Relaxed point defects in InBiNa2Te4 (R-3m)

Each is one defect in a periodic cell, named by the atoms that it adds and removes. Nearby atoms may have rearranged, and its site needn't be the most stable one. Unless it was free, the lattice is the bulk crystal's, which may come from another functional.

Na in place of one Te atom (Bi7In7Na15Te27, charge +1), loosely relaxed in r2SCAN+rVV10:
56
Lattice="-8.719 -7.5509 0 2.1798 -11.3264 0 0 -2.517 15.0393" pbc="T T T"
In -2.202 -3.809 0.022
In -6.476 -11.454 0.056
In -2.048 -11.127 0.055
In -0.38 -7.355 0.063
Na -6.494 -16.369 0.45
Te -4.513 -4.965 1.632
Te 0.039 -12.547 1.683
Te -6.666 -8.743 1.673
Te -4.334 -12.63 1.761
Te -2.386 -8.764 1.803
Te -0.115 -4.881 1.773
Na -2.168 -13.877 3.745
Na -2.19 -6.263 3.735
Na -6.538 -13.651 3.81
Na -4.423 -10.103 3.755
Na -0.218 -10.147 3.804
Na -6.398 -6.372 3.843
Na -0.008 -2.461 3.803
Te 0.023 -7.574 5.625
Te -6.555 -18.833 5.662
Te -4.404 -15.11 5.681
Te -2.244 -11.379 5.73
Te -6.54 -11.289 5.734
Te -4.304 -7.565 5.703
Te -2.196 -3.795 5.681
Bi -2.175 -16.354 7.545
Bi -6.56 -16.341 7.529
Bi -0.007 -12.612 7.516
Bi -6.514 -8.757 7.536
Bi -2.147 -8.831 7.548
Bi -0.008 -5.042 7.535
Bi -4.393 -12.6 7.598
Te 0.067 -2.5 9.342
Te -4.37 -17.566 9.399
Te -6.581 -13.841 9.423
Te -2.153 -13.839 9.394
Te 0.007 -10.12 9.388
Te -4.333 -10.037 9.398
Te -2.176 -6.292 9.381
Na -2.007 -3.692 11.241
Na -6.524 -18.874 11.333
Na -0.049 -7.737 11.289
Na -4.459 -7.494 11.335
Na -4.384 -15.056 11.355
Na -2.173 -11.383 11.399
Na -6.495 -11.307 11.39
Te 0.085 -5.341 13.244
Te -1.879 -16.223 13.258
Te -2.363 -8.774 13.343
Te -4.333 -12.646 13.443
Te 0.184 -12.64 13.448
Te -6.36 -16.449 13.452
Te -6.654 -8.838 13.464
In -3.913 -17.223 14.812
In -0.03 -3.062 14.782
In -4.505 -10.119 15.035

Na in place of one Te atom (Bi7In7Na15Te27, charge +3), loosely relaxed in r2SCAN+rVV10:
56
Lattice="-8.719 -7.5509 0 2.1798 -11.3264 0 0 -2.517 15.0393" pbc="T T T"
In -2.132 -11.21 0.02
In -2.192 -3.768 0.01
In -6.462 -11.399 0.079
In -4.446 -7.579 0.064
Na -6.682 -16.436 0.756
Te -4.298 -12.664 1.712
Te 0.083 -12.473 1.657
Te -6.531 -8.821 1.731
Te -2.092 -8.733 1.691
Te -4.383 -4.988 1.662
Te -0.024 -5.04 1.655
Na -2.163 -13.881 3.827
Na -4.347 -10.081 3.807
Na -2.171 -6.28 3.806
Na -0.026 -2.516 3.818
Na -6.521 -13.642 3.907
Na -0.175 -10.173 3.94
Na -6.367 -6.381 3.917
Te 0.017 -7.565 5.633
Te -6.529 -18.849 5.655
Te -4.395 -15.107 5.671
Te -2.25 -11.382 5.74
Te -6.532 -11.261 5.731
Te -4.289 -7.578 5.717
Te -2.182 -3.794 5.68
Bi -6.565 -16.345 7.513
Bi 0.004 -12.606 7.512
Bi -4.352 -5.031 7.535
Bi 0.01 -5.022 7.527
Bi -4.396 -12.594 7.597
Bi -6.502 -8.753 7.553
Bi -2.138 -8.829 7.561
Te -4.385 -17.541 9.391
Te -6.577 -13.849 9.411
Te -2.144 -13.841 9.376
Te 0.028 -10.125 9.378
Te -4.336 -10.032 9.397
Te -2.166 -6.273 9.357
Te 0.057 -2.498 9.35
Na -0.053 -7.691 11.183
Na -4.433 -7.438 11.165
Na -2.057 -3.707 11.21
Na -6.514 -18.881 11.28
Na -4.368 -15.022 11.28
Na -2.169 -11.368 11.283
Na -6.506 -11.306 11.282
Te -2.471 -8.756 13.248
Te -2.01 -16.256 13.269
Te 0.047 -5.306 13.252
Te -4.383 -12.613 13.459
Te 0.037 -12.527 13.493
Te -6.564 -16.483 13.571
Te -6.737 -8.801 13.617
In -0.451 -9.799 14.784
In -3.966 -17.381 14.867
In 0.031 -3.052 14.851

Na in place of one Te atom (Bi7In7Na15Te27, charge +2, atomic moments summing to 0.5 μB), loosely relaxed in r2SCAN+rVV10:
56
Lattice="-8.719 -7.5509 0 2.1798 -11.3264 0 0 -2.517 15.0393" pbc="T T T"
In -2.097 -11.179 0.022
In -4.487 -7.596 0.046
In -2.188 -3.785 0.025
In -6.464 -11.436 0.067
Na -6.618 -16.388 0.621
Te -4.295 -12.642 1.732
Te 0.074 -12.508 1.674
Te -6.608 -8.807 1.724
Te -2.223 -8.758 1.729
Te -4.428 -4.973 1.658
Te -0.064 -5.012 1.699
Na -2.166 -13.874 3.802
Na -4.357 -10.081 3.766
Na -2.182 -6.279 3.758
Na -0.02 -2.515 3.808
Na -6.521 -13.631 3.857
Na -0.193 -10.171 3.896
Na -6.375 -6.382 3.871
Te 0.017 -7.564 5.634
Te -6.538 -18.846 5.666
Te -4.401 -15.109 5.68
Te -2.247 -11.379 5.748
Te -6.525 -11.266 5.732
Te -4.294 -7.571 5.716
Te -2.186 -3.796 5.684
Bi -6.564 -16.347 7.519
Bi -0.001 -12.606 7.521
Bi -4.351 -5.029 7.541
Bi 0.01 -5.025 7.531
Bi -4.393 -12.595 7.6
Bi -6.507 -8.753 7.55
Bi -2.142 -8.829 7.565
Te 0.06 -2.501 9.348
Te -4.38 -17.548 9.384
Te -6.576 -13.843 9.412
Te -2.151 -13.842 9.387
Te 0.019 -10.119 9.384
Te -4.334 -10.036 9.39
Te -2.165 -6.274 9.361
Na -0.05 -7.704 11.235
Na -4.449 -7.45 11.21
Na -2.034 -3.695 11.24
Na -6.519 -18.883 11.3
Na -4.387 -15.058 11.333
Na -2.171 -11.373 11.345
Na -6.497 -11.295 11.336
Te -1.941 -16.243 13.269
Te -2.457 -8.731 13.269
Te 0.068 -5.323 13.262
Te -4.365 -12.625 13.445
Te -6.465 -16.475 13.514
Te 0.104 -12.566 13.473
Te -6.714 -8.813 13.569
In -3.939 -17.32 14.84
In 0.011 -3.053 14.831
In -0.451 -9.826 14.857

Na in place of one In atom (Bi7In6Na15Te28, charge -2), relaxed in r2SCAN+rVV10:
56
Lattice="-8.719 -7.5509 0 2.1798 -11.3264 0 0 -2.517 15.0393" pbc="T T T"
In -6.576 -11.286 0.014
In -4.405 -7.565 0.001
In -2.175 -3.72 0.016
Na 0 0 -0.001
Te -4.359 -12.582 1.591
Te -6.534 -16.21 1.7
Te -0.152 -12.642 1.736
Te -6.387 -8.873 1.74
Te -2.135 -8.778 1.666
Te -4.361 -5.047 1.672
Te -0.026 -5.003 1.682
Na -2.235 -13.87 3.641
Na -6.546 -13.805 3.624
Na -4.29 -10.102 3.625
Na 0.059 -10.083 3.573
Na -6.584 -6.308 3.58
Na -2.182 -6.29 3.636
Na -0.009 -2.448 3.558
Te -6.552 -11.322 5.648
Te -6.552 -18.879 5.668
Te -4.378 -15.12 5.658
Te -2.171 -11.327 5.665
Te -4.373 -7.559 5.663
Te -0.019 -7.567 5.667
Te -2.183 -3.781 5.661
Bi -6.551 -16.357 7.535
Bi -2.182 -16.36 7.516
Bi -4.357 -12.584 7.507
Bi 0.001 -12.589 7.522
Bi -6.543 -8.801 7.513
Bi -2.186 -8.807 7.528
Bi 0.01 -5.037 7.5
Te -4.36 -17.61 9.374
Te -6.521 -13.826 9.365
Te -2.169 -13.835 9.37
Te -4.371 -10.064 9.371
Te 0.009 -10.07 9.385
Te -2.165 -6.271 9.374
Te 0.009 -2.514 9.365
Na -4.361 -15.104 11.4
Na -2.251 -11.292 11.409
Na 0.005 -7.588 11.407
Na -4.313 -7.519 11.396
Na -6.541 -18.939 11.465
Na 0.041 -15.082 11.456
Na -6.601 -11.315 11.456
Te -0.155 -12.519 13.297
Te -6.398 -8.75 13.294
Te -0.01 -5.181 13.335
Te -6.518 -16.391 13.354
Te -2.183 -16.343 13.359
Te -4.408 -12.616 13.369
Te -2.186 -8.81 13.439
In -4.37 -17.672 15.014
In -2.14 -13.825 15.029
In 0.03 -10.105 15.022

Na in place of one In atom (Bi7In6Na15Te28, charge -1, atomic moments summing to 0.6 μB), relaxed in r2SCAN+rVV10:
56
Lattice="-8.719 -7.5509 0 2.1798 -11.3264 0 0 -2.517 15.0393" pbc="T T T"
In -4.374 -15.148 0.007
In -6.572 -11.302 0.004
In -4.402 -7.587 0.033
Na 0 0.001 -0.001
Te -4.343 -12.595 1.604
Te -6.551 -16.227 1.714
Te -0.196 -12.665 1.722
Te -6.413 -8.897 1.739
Te -2.147 -8.784 1.662
Te -4.376 -5.054 1.685
Te -0.041 -5.009 1.669
Na 0.043 -10.093 3.612
Na -6.59 -6.329 3.623
Na -0.02 -2.466 3.602
Na -2.247 -13.891 3.704
Na -6.556 -13.814 3.654
Na -4.302 -10.1 3.654
Na -2.188 -6.306 3.669
Te -6.548 -11.32 5.644
Te -6.555 -18.879 5.669
Te -4.386 -15.129 5.666
Te -2.169 -11.323 5.664
Te -4.371 -7.558 5.668
Te -0.023 -7.569 5.672
Te -2.181 -3.781 5.661
Bi -6.561 -16.353 7.537
Bi -2.182 -16.356 7.514
Bi -4.355 -12.585 7.499
Bi -0.006 -12.587 7.521
Bi -6.539 -8.805 7.507
Bi -2.185 -8.809 7.53
Bi 0.018 -5.037 7.49
Te -4.362 -17.613 9.372
Te -6.523 -13.823 9.364
Te -2.17 -13.833 9.366
Te -4.374 -10.068 9.368
Te 0.007 -10.071 9.393
Te -2.155 -6.263 9.37
Te 0.011 -2.511 9.364
Na -4.298 -7.504 11.332
Na -6.523 -18.928 11.433
Na -4.357 -15.087 11.36
Na 0.047 -15.06 11.412
Na -6.588 -11.3 11.417
Na -2.242 -11.292 11.382
Na 0.012 -7.579 11.382
Te -2.169 -16.337 13.347
Te -0.128 -12.495 13.296
Te -6.349 -8.728 13.313
Te 0.008 -5.164 13.321
Te -6.504 -16.382 13.365
Te -4.397 -12.608 13.371
Te -2.204 -8.798 13.43
In -2.143 -13.805 15
In 0.028 -10.09 15.031
In -2.171 -6.244 15.024

Bi in place of one Na atom (Bi8In7Na13Te28, charge +2), relaxed in r2SCAN+rVV10:
56
Lattice="-8.719 -7.5509 0 2.1798 -11.3264 0 0 -2.517 15.0393" pbc="T T T"
In -6.579 -11.186 0.077
In -4.226 -7.595 0.094
In -2.36 -11.458 0.173
Te -6.524 -16.344 1.559
Te 0.002 -12.537 1.582
Te -2.06 -8.852 1.629
Te -6.527 -8.704 1.638
Te -4.348 -5.02 1.629
Te 0.002 -5.009 1.615
Te -4.505 -12.627 1.697
Na -4.374 -17.565 3.701
Na -6.604 -13.886 3.747
Na -2.201 -13.846 3.691
Na -4.346 -10.069 3.689
Na 0.052 -10.113 3.712
Na -2.171 -6.308 3.695
Na -0.004 -2.513 3.693
Te -6.523 -18.889 5.676
Te -4.381 -15.122 5.687
Te -6.547 -11.31 5.662
Te -2.164 -11.332 5.669
Te -4.35 -7.57 5.701
Te -0.009 -7.578 5.712
Te -2.214 -3.789 5.691
Bi -6.512 -16.368 7.543
Bi -2.148 -16.306 7.521
Bi -4.357 -12.578 7.515
Bi -0.003 -12.578 7.508
Bi -6.549 -8.831 7.535
Bi -2.268 -8.796 7.504
Bi 0.023 -5.105 7.466
Te -4.332 -17.605 9.419
Te -6.523 -13.835 9.355
Te -2.163 -13.822 9.357
Te -4.36 -10.069 9.376
Te 0.01 -10.072 9.449
Te -2.163 -6.28 9.355
Te 0.019 -2.519 9.429
Na -0.043 -15.144 11.328
Na -4.331 -15.044 11.323
Na -6.507 -11.388 11.339
Na -2.246 -11.319 11.34
Na -4.292 -7.546 11.314
Na -0.013 -7.489 11.316
Bi -6.565 -18.884 11.383
Te 0.047 -12.56 13.222
Te -6.555 -16.379 13.265
Te -6.528 -8.814 13.263
Te -2.22 -16.345 13.401
Te -4.332 -12.626 13.449
Te -2.215 -8.834 13.374
Te 0.014 -5.042 13.357
In -4.36 -17.651 15.001
In 2.175 -13.816 14.953
In 0.025 -10.038 14.966
In -2.181 -6.293 15.015

In in place of one Te atom (Bi7In8Na14Te27, charge +1), loosely relaxed in r2SCAN+rVV10:
56
Lattice="-8.719 -7.5509 0 2.1798 -11.3264 0 0 -2.517 15.0393" pbc="T T T"
In -2.078 -11.166 0.034
In -6.467 -11.436 0.055
In -0.519 -7.293 0.314
In -6.769 -16.187 0.621
Te 0.025 -12.486 1.644
Te -4.416 -4.971 1.631
Te -4.305 -12.585 1.735
Te -6.598 -8.787 1.66
Te -2.505 -8.81 1.839
Te -0.079 -4.761 1.796
Na -6.535 -13.789 3.702
Na -0.118 -10.082 3.706
Na -6.527 -6.295 3.694
Na -2.176 -6.274 3.725
Na -2.151 -13.876 3.752
Na -4.468 -10.119 3.821
Na -0.017 -2.428 3.825
Te 0.014 -7.571 5.62
Te -6.552 -18.84 5.652
Te -4.384 -15.114 5.676
Te -2.212 -11.364 5.691
Te -6.561 -11.347 5.714
Te -4.359 -7.536 5.669
Te -2.19 -3.808 5.691
Bi -6.544 -16.346 7.509
Bi -0.004 -12.606 7.497
Bi -6.522 -8.785 7.499
Bi -2.176 -8.818 7.496
Bi -0.008 -5.055 7.54
Bi -4.359 -5.036 7.538
Bi -4.371 -12.596 7.552
Te -0.003 -10.102 9.348
Te 0.051 -2.514 9.337
Te -4.368 -17.596 9.368
Te -6.545 -13.858 9.401
Te -2.136 -13.829 9.387
Te -4.338 -10.036 9.362
Te -2.181 -6.306 9.377
Na -6.518 -18.867 11.287
Na -4.323 -15.084 11.333
Na -6.487 -11.344 11.324
Na -0.027 -7.739 11.282
Na -4.439 -7.511 11.325
Na -2.013 -3.74 11.266
Na -2.158 -11.336 11.381
Te -1.933 -16.282 13.265
Te 0.107 -5.345 13.265
Te -4.322 -12.658 13.418
Te 0.215 -12.657 13.428
Te -6.57 -8.921 13.367
Te -2.311 -8.808 13.374
Te -6.323 -16.452 13.461
In 0.052 -2.966 14.803
In -3.973 -17.349 14.903
In -4.485 -10.11 15.007
In -2.177 -6.277 15.03

In in place of one Te atom (Bi7In8Na14Te27, charge +3), loosely relaxed in r2SCAN+rVV10:
56
Lattice="-8.719 -7.5509 0 2.1798 -11.3264 0 0 -2.517 15.0393" pbc="T T T"
In -2.237 -11.325 0.007
In 2.132 -11.27 0.272
Te 0.007 -5.119 1.524
Te -4.394 -12.587 1.642
Te -2.269 -8.748 1.598
Te -4.157 -4.943 1.558
Te -6.6 -16.219 1.69
Te -0.138 -12.502 1.709
Te -6.872 -8.676 2.217
Na -4.14 -17.133 3.362
Na -0.401 -2.925 3.425
Na -4.344 -10.065 3.597
Na -0.028 -9.969 3.589
Na -2.232 -13.83 3.7
Na -6.598 -13.737 3.716
Na -2.245 -6.376 3.706
In -7.638 -8.17 5.056
Te -2.112 -11.303 5.625
Te -4.406 -15.105 5.677
Te -6.646 -11.165 5.665
Te -0.034 -7.589 5.694
Te -4.569 -7.539 5.672
Te -2.234 -3.797 5.708
Bi -4.349 -12.549 7.361
Bi -0.045 -12.597 7.543
Bi -2.166 -8.809 7.527
Bi -4.42 -5.091 7.509
Bi -0.081 -5.037 7.483
Bi -6.568 -16.309 7.63
Bi -6.51 -8.877 7.948
Te -6.463 -13.881 9.268
Te -2.117 -13.72 9.25
Te -4.338 -10.125 9.444
Te -0.062 -10.027 9.363
Te -2.199 -6.295 9.352
Te -4.378 -17.558 9.483
Te -0.056 -2.598 9.462
Na 0.083 -7.424 11.337
Na -6.595 -18.989 11.387
Na -4.358 -15.006 11.441
Na -6.551 -11.3 11.421
Na -4.384 -7.545 11.423
Na -2.198 -3.858 11.427
Na -2.117 -11.403 11.491
Te -6.492 -16.478 13.25
Te -2.073 -8.784 13.202
Te -2.193 -16.351 13.344
Te 0.022 -12.667 13.43
Te -4.47 -12.567 13.505
Te 0.097 -4.978 13.533
Te -6.541 -8.894 13.578
In -6.557 -14.122 14.926
In -0.015 -10.117 14.928
In -4.128 -9.889 14.867
In -2.114 -6.19 14.949
In -4.322 -17.611 15.019

In in place of one Te atom (Bi7In8Na14Te27, charge -1), loosely relaxed in r2SCAN+rVV10:
56
Lattice="-8.719 -7.5509 0 2.1798 -11.3264 0 0 -2.517 15.0393" pbc="T T T"
In -6.499 -11.425 0.048
In -4.456 -7.557 0
In -2.231 -3.808 0.038
In -0.121 -7.337 0.185
In -6.529 -16.533 0.321
In -0.018 -0.433 0.324
Te -4.392 -12.566 1.744
Te -2.273 -8.798 1.741
Te -4.383 -5.103 1.695
Te -0.224 -12.682 1.781
Te -6.434 -8.948 1.81
Te -0.056 -4.851 1.816
Na -6.555 -13.756 3.648
Na -2.293 -13.937 3.727
Na -4.305 -10.11 3.746
Na -0.145 -10.127 3.682
Na -6.457 -6.371 3.689
Na -2.177 -6.275 3.66
Na -0.028 -2.431 3.74
Te -6.555 -18.838 5.645
Te 0.014 -7.572 5.616
Te -4.417 -15.124 5.667
Te -2.203 -11.364 5.707
Te -6.544 -11.32 5.69
Te -4.335 -7.549 5.684
Te -2.203 -3.783 5.671
Bi -6.573 -16.351 7.537
Bi -2.181 -16.351 7.526
Bi -0.002 -12.601 7.533
Bi -6.516 -8.78 7.515
Bi -2.157 -8.83 7.526
Bi 0.006 -5.021 7.508
Bi -4.383 -12.584 7.556
Te 0.045 -2.506 9.347
Te -4.358 -17.587 9.368
Te -6.558 -13.833 9.375
Te -2.145 -13.824 9.382
Te 0.007 -10.081 9.386
Te -4.341 -10.041 9.357
Te -2.178 -6.27 9.365
Na -6.456 -18.83 11.416
Na -4.312 -15.047 11.373
Na -6.548 -11.398 11.388
Na -2.202 -11.288 11.433
Na -0.075 -7.58 11.369
Na -4.354 -7.503 11.388
Na -2.075 -3.744 11.392
Te -6.531 -16.138 13.188
Te 0.043 -12.537 13.193
Te -6.396 -8.952 13.19
Te -2.117 -16.313 13.37
Te -4.337 -12.587 13.443
Te -2.165 -8.791 13.452
Te 0.004 -5.069 13.467
In -4.232 -17.425 14.991
In -2.035 -13.68 14.983

In in place of one Te atom (Bi7In8Na14Te27, charge -3), relaxed in r2SCAN+rVV10:
56
Lattice="-8.719 -7.5509 0 2.1798 -11.3264 0 0 -2.517 15.0393" pbc="T T T"
In -6.536 -11.394 0.071
In -4.391 -7.561 0.071
In -2.198 -3.761 0.137
In -6.494 -16.348 1.518
Te -4.434 -12.579 1.737
Te -2.227 -8.854 1.708
Te -6.497 -8.845 1.735
Te -0.194 -12.6 1.76
Te -4.281 -5.123 1.766
Te -0.005 -4.903 1.777
Na -2.29 -13.901 3.611
Na -6.569 -13.844 3.642
Na -4.353 -10.1 3.596
Na -0.011 -10.048 3.635
Na -6.515 -6.332 3.64
Na -2.116 -6.346 3.61
Na -0.037 -2.406 3.59
Te -6.555 -18.868 5.67
Te -4.387 -15.132 5.667
Te -6.562 -11.318 5.655
Te -2.172 -11.34 5.667
Te -4.364 -7.561 5.669
Te 0.005 -7.551 5.676
Te -2.202 -3.778 5.662
Bi -2.196 -16.344 7.511
Bi -4.362 -12.582 7.496
Bi 0.009 -12.589 7.532
Bi -6.535 -8.797 7.511
Bi -2.174 -8.837 7.507
Bi 0.011 -5.004 7.504
Bi -6.558 -16.371 7.555
Te -4.348 -10.066 9.335
Te -4.354 -17.611 9.389
Te -6.526 -13.833 9.352
Te -2.167 -13.816 9.372
Te 0.003 -10.061 9.398
Te -2.165 -6.28 9.364
Te 0.026 -2.492 9.394
Na -4.233 -15.035 11.399
Na -6.571 -11.486 11.401
Na -2.301 -11.233 11.441
Na -4.247 -7.533 11.393
Na -0.072 -7.484 11.429
Na -2.18 -3.844 11.412
Na -6.508 -18.876 11.605
Te -6.5 -16.114 13.093
Te -0.18 -12.641 13.088
Te -6.283 -8.999 13.087
Te -2.196 -16.432 13.425
Te -4.375 -12.595 13.446
Te -2.096 -8.782 13.475
Te -0.051 -4.983 13.491
In -6.495 -21.265 14.917
In -4.432 -17.7 14.881
In -2.148 -13.803 15.029
In 0.113 -10.071 14.974

In in place of one Te atom (Bi7In8Na14Te27, charge +2, atomic moments summing to 0.6 μB), loosely relaxed in r2SCAN+rVV10:
56
Lattice="-8.719 -7.5509 0 2.1798 -11.3264 0 0 -2.517 15.0393" pbc="T T T"
In -2.093 -11.16 0.031
In -6.444 -11.413 0.088
In -0.507 -7.305 0.052
In -6.601 -16.353 0.689
Te 0.036 -12.537 1.64
Te -4.447 -4.977 1.615
Te -6.591 -8.826 1.681
Te -0.076 -4.942 1.741
Te -4.256 -12.548 1.75
Te -2.347 -8.765 1.772
Na -2.164 -13.892 3.793
Na -6.508 -13.772 3.754
Na -4.397 -10.08 3.839
Na -0.109 -10.103 3.771
Na -6.495 -6.319 3.772
Na -2.174 -6.27 3.767
Na -0.023 -2.486 3.819
Te 0.011 -7.567 5.628
Te -6.553 -18.85 5.652
Te -4.392 -15.111 5.677
Te -2.209 -11.365 5.7
Te -6.549 -11.331 5.701
Te -4.341 -7.537 5.669
Te -2.188 -3.804 5.685
Bi -2.184 -16.351 7.538
Bi -6.561 -16.344 7.51
Bi -0.008 -12.608 7.501
Bi -6.515 -8.78 7.496
Bi -2.165 -8.819 7.507
Bi 0 -5.052 7.532
Bi -4.369 -12.595 7.561
Te 0.058 -2.502 9.334
Te -4.382 -17.589 9.367
Te -6.553 -13.85 9.396
Te -2.141 -13.838 9.391
Te -0.002 -10.113 9.356
Te -4.348 -10.034 9.371
Te -2.18 -6.293 9.364
Na -0.052 -7.709 11.204
Na -4.454 -7.471 11.243
Na -1.999 -3.71 11.229
Na -6.533 -18.865 11.281
Na -4.368 -15.091 11.301
Na -6.51 -11.322 11.304
Na -2.186 -11.345 11.315
Te -1.91 -16.223 13.225
Te -2.416 -8.77 13.296
Te 0.115 -5.378 13.265
Te -4.35 -12.641 13.413
Te 0.165 -12.539 13.512
Te -6.716 -8.846 13.518
Te -6.409 -16.482 13.589
In 0.006 -3.077 14.831
In -3.898 -17.221 14.898
In -4.496 -10.108 15.032
In -2.182 -6.299 15.029

In in place of one Te atom (Bi7In8Na14Te27, charge -2, atomic moments summing to 0.5 μB), relaxed in r2SCAN+rVV10:
56
Lattice="-8.719 -7.5509 0 2.1798 -11.3264 0 0 -2.517 15.0393" pbc="T T T"
In -6.521 -11.411 0.068
In -4.421 -7.574 0.059
In -2.197 -3.771 0.103
In -6.51 -16.343 1.205
Te -4.385 -12.552 1.728
Te -0.178 -12.626 1.746
Te -2.25 -8.813 1.717
Te -4.285 -5.113 1.74
Te -6.503 -8.892 1.752
Te -0.022 -4.904 1.776
Na -2.27 -13.906 3.644
Na -6.551 -13.803 3.636
Na -4.337 -10.09 3.646
Na -0.062 -10.089 3.637
Na -6.498 -6.344 3.632
Na -2.136 -6.322 3.648
Na -0.043 -2.438 3.647
Te 0.012 -7.565 5.647
Te -6.551 -18.855 5.654
Te -4.399 -15.13 5.658
Te -6.559 -11.325 5.669
Te -2.19 -11.349 5.675
Te -4.357 -7.555 5.671
Te -2.203 -3.784 5.661
Bi -6.56 -16.36 7.544
Bi -2.186 -16.352 7.519
Bi -4.374 -12.59 7.52
Bi -0.003 -12.599 7.523
Bi -6.526 -8.796 7.515
Bi -2.168 -8.829 7.52
Bi 0.003 -5.017 7.512
Te -4.358 -17.605 9.383
Te -6.539 -13.836 9.366
Te -2.161 -13.823 9.375
Te -4.347 -10.057 9.352
Te 0.012 -10.079 9.39
Te -2.176 -6.277 9.369
Te 0.023 -2.497 9.37
Na -4.279 -15.05 11.392
Na -6.568 -11.423 11.393
Na -2.251 -11.272 11.437
Na -0.052 -7.551 11.392
Na -4.324 -7.527 11.387
Na -2.14 -3.778 11.395
Na -6.495 -18.87 11.534
Te -6.505 -16.157 13.17
Te -0.106 -12.61 13.166
Te -6.351 -8.966 13.185
Te -2.15 -16.383 13.394
Te -4.371 -12.595 13.443
Te -2.145 -8.778 13.447
Te -0.024 -5.033 13.471
In -4.293 -17.594 14.936
In -2.12 -13.76 15.022
In -8.689 -10.117 15.009
In -0.021 -9.987 15.025

In in place of one Na atom (Bi7In8Na13Te28, charge +2), relaxed in r2SCAN+rVV10:
56
Lattice="-8.719 -7.5509 0 2.1798 -11.3264 0 0 -2.517 15.0393" pbc="T T T"
In -6.59 -11.157 0.089
In -4.178 -7.612 0.099
In -2.371 -11.476 0.171
Te -6.527 -16.34 1.543
Te 0.013 -12.527 1.573
Te -2.031 -8.873 1.608
Te -6.512 -8.649 1.599
Te -4.372 -5.021 1.591
Te 0.009 -5.013 1.606
Te -4.525 -12.632 1.674
Na -4.368 -17.567 3.714
Na -2.2 -13.849 3.695
Na -4.358 -10.078 3.685
Na 0.068 -10.093 3.742
Na -2.174 -6.306 3.696
Na -0.007 -2.516 3.689
Na -6.599 -13.898 3.75
Te -6.528 -18.895 5.687
Te -4.375 -15.134 5.702
Te -6.571 -11.325 5.677
Te -2.161 -11.335 5.669
Te -4.336 -7.587 5.707
Te -0.005 -7.549 5.745
Te -2.228 -3.797 5.745
Bi -2.151 -16.32 7.542
Bi -4.35 -12.581 7.512
Bi 0.005 -12.562 7.545
Bi -6.547 -8.842 7.544
Bi -2.25 -8.816 7.511
Bi 0.024 -5.075 7.538
Bi -6.528 -16.376 7.563
Te -6.51 -13.839 9.369
Te -2.167 -13.827 9.364
Te -4.357 -10.075 9.381
Te -2.173 -6.299 9.379
Te -4.417 -17.666 9.505
Te 0.07 -10.104 9.51
Te 0.021 -2.454 9.47
Na -0.04 -15.142 11.321
Na -4.321 -15.049 11.326
Na -6.507 -11.388 11.337
Na -2.257 -11.324 11.344
Na -4.291 -7.558 11.33
Na -0.006 -7.49 11.313
In -6.551 -18.846 11.391
Te 0.124 -12.509 13.119
Te -6.552 -16.434 13.197
Te -6.636 -8.76 13.153
Te -2.205 -16.33 13.388
Te -4.358 -12.629 13.448
Te -2.219 -8.832 13.373
Te 0.016 -5.058 13.352
In -4.389 -17.66 14.933
In 2.157 -13.787 14.897
In 0.054 -10.052 14.922
In -2.178 -6.285 15.024
